Relaxed structures: P63/mmc MoS2(0001) on R-3m B6As(01-12)

4 cells of MoS2(0001) on 1 of B6As(01-12), with [1-100] along [01-1-1]; the film is strained by −3.4% and −3.5% in the plane and +2.2% along its normal. The learned potential PET-MAD placed the film on the substrate, for up to three pairs of terminations. DFT then relaxed up to 6 Å on each side of the interface, with the rest of the substrate held and the rest of the film rigid, and the same atoms of each slab alone.

The interface (10 As, 60 B, 16 Mo and 32 S atoms), relaxed in r2SCAN+rVV10:
118
Lattice="5.3108 0 0 0 6.13 0 0 0 56" pbc="T T F"
B 3.676 3.069 6.926
B 5.069 2.263 7.03
B 5.069 3.874 7.033
As 2.545 6.129 7.09
B 3.617 1.594 7.783
B 3.618 4.538 7.787
B 0.916 3.068 8.107
B 2.628 3.066 8.289
B 5.209 1.631 8.599
B 5.207 4.504 8.602
As 0.968 0.002 8.939
B 3.733 2.108 9.509
B 3.731 4.021 9.512
B 5.227 3.066 9.597
B 1.864 0 10.716
B 3.347 0.954 10.784
B 3.347 5.176 10.784
As 0.895 3.064 11.338
B 1.884 1.383 11.749
B 1.884 4.747 11.749
B 4.444 0 12.002
B 0.883 0 12.244
B 3.443 1.383 12.497
B 3.443 4.747 12.497
As 4.429 3.065 12.919
B 3.48 0 13.535
B 1.979 0.949 13.47
B 1.979 5.18 13.47
B 1.575 2.115 14.734
B 0.074 3.065 14.669
B 1.575 4.014 14.734
As 4.436 0 15.285
B 0.111 1.682 15.707
B 0.111 4.448 15.707
B 2.671 3.065 15.96
B 4.42 3.065 16.202
B 1.67 1.682 16.455
B 1.67 4.448 16.455
As 2.656 0 16.877
B 0.206 2.115 17.429
B 0.206 4.014 17.429
B 1.707 3.065 17.493
B 3.612 0 18.628
B 5.113 0.949 18.692
B 5.113 5.18 18.692
As 2.663 3.065 19.244
B 3.649 1.383 19.665
B 3.649 4.747 19.665
B 0.898 0 19.918
B 2.647 0 20.16
B 5.208 1.383 20.413
B 5.208 4.747 20.413
As 0.889 3.065 20.835
B 5.25 0 21.433
B 3.748 0.95 21.396
B 3.748 5.18 21.395
B 1.84 3.065 22.595
B 3.339 2.103 22.693
B 3.338 4.028 22.693
As 0.867 0.001 23.168
B 1.866 1.654 23.617
B 1.865 4.476 23.618
B 4.414 3.066 23.932
B 0.852 3.065 24.091
B 3.436 1.628 24.421
B 3.435 4.504 24.422
As 4.561 0 24.912
B 1.931 2.201 25.282
B 1.931 3.929 25.282
B 3.435 3.065 25.425
S 1.274 1.526 27.006
S 1.274 4.605 27.006
S 3.889 3.066 27.276
S 3.89 0.001 27.38
Mo 0.447 3.066 28.73
Mo 2.902 1.529 28.829
Mo 2.902 4.602 28.829
Mo 0.391 0.001 28.885
S 3.907 3.066 30.345
S 3.864 0.001 30.433
S 1.184 1.565 30.45
S 1.184 4.566 30.45
S 0.354 0 33.56
S 3.01 1.532 33.56
S 0.354 3.065 33.56
S 3.01 4.597 33.56
Mo 3.895 0 35.15
Mo 1.24 1.532 35.15
Mo 3.895 3.065 35.15
Mo 1.24 4.597 35.15
S 0.354 0 36.74
S 3.01 1.532 36.74
S 0.354 3.065 36.74
S 3.01 4.597 36.74
S 3.895 0 39.897
S 1.24 1.532 39.897
S 3.895 3.065 39.897
S 1.24 4.597 39.897
Mo 0.354 0 41.487
Mo 3.01 1.532 41.487
Mo 0.354 3.065 41.487
Mo 3.01 4.597 41.487
S 3.895 0 43.077
S 1.24 1.532 43.077
S 3.895 3.065 43.077
S 1.24 4.597 43.077
S 3.008 1.529 46.114
S 0.353 3.062 46.114
S 3.008 4.594 46.114
S 0.353 6.127 46.114
Mo 1.237 1.527 47.704
Mo 3.892 3.06 47.704
Mo 1.237 4.592 47.704
Mo 3.892 6.125 47.704
S 3.008 1.529 49.296
S 0.353 3.062 49.296
S 3.008 4.594 49.296
S 0.353 6.127 49.296

The strained slab of P63/mmc MoS2(0001) alone (16 Mo and 32 S atoms), relaxed in r2SCAN+rVV10:
48
Lattice="5.3108 0 0 0 6.13 0 0 0 35.84" pbc="T T F"
S 1.322 1.531 6.944
S 3.978 3.064 6.944
S 1.323 4.597 6.944
S 3.978 6.129 6.944
Mo 3.092 1.53 8.535
Mo 0.436 3.063 8.535
Mo 3.092 4.596 8.535
Mo 0.436 6.128 8.535
S 3.976 0 10.124
S 1.321 1.533 10.124
S 3.976 3.066 10.124
S 1.321 4.598 10.124
S 3.092 1.524 13.161
S 0.436 3.056 13.161
S 3.092 4.589 13.161
S 0.436 6.121 13.161
Mo 1.321 1.524 14.75
Mo 3.977 3.056 14.75
Mo 1.321 4.589 14.75
Mo 3.977 6.121 14.75
S 3.092 1.524 16.34
S 0.436 3.056 16.34
S 3.092 4.589 16.34
S 0.436 6.121 16.34
S 1.321 1.524 19.497
S 3.977 3.056 19.497
S 1.321 4.589 19.497
S 3.977 6.121 19.497
Mo 3.092 1.524 21.087
Mo 0.436 3.056 21.087
Mo 3.092 4.589 21.087
Mo 0.436 6.121 21.087
S 1.321 1.524 22.677
S 3.977 3.056 22.677
S 1.321 4.589 22.677
S 3.977 6.121 22.677
S 3.09 1.52 25.715
S 0.434 3.053 25.715
S 3.09 4.585 25.715
S 0.434 6.118 25.715
Mo 1.319 1.519 27.305
Mo 3.974 3.051 27.305
Mo 1.319 4.584 27.305
Mo 3.974 6.116 27.305
S 3.09 1.52 28.896
S 0.435 3.053 28.896
S 3.09 4.585 28.896
S 0.435 6.118 28.896
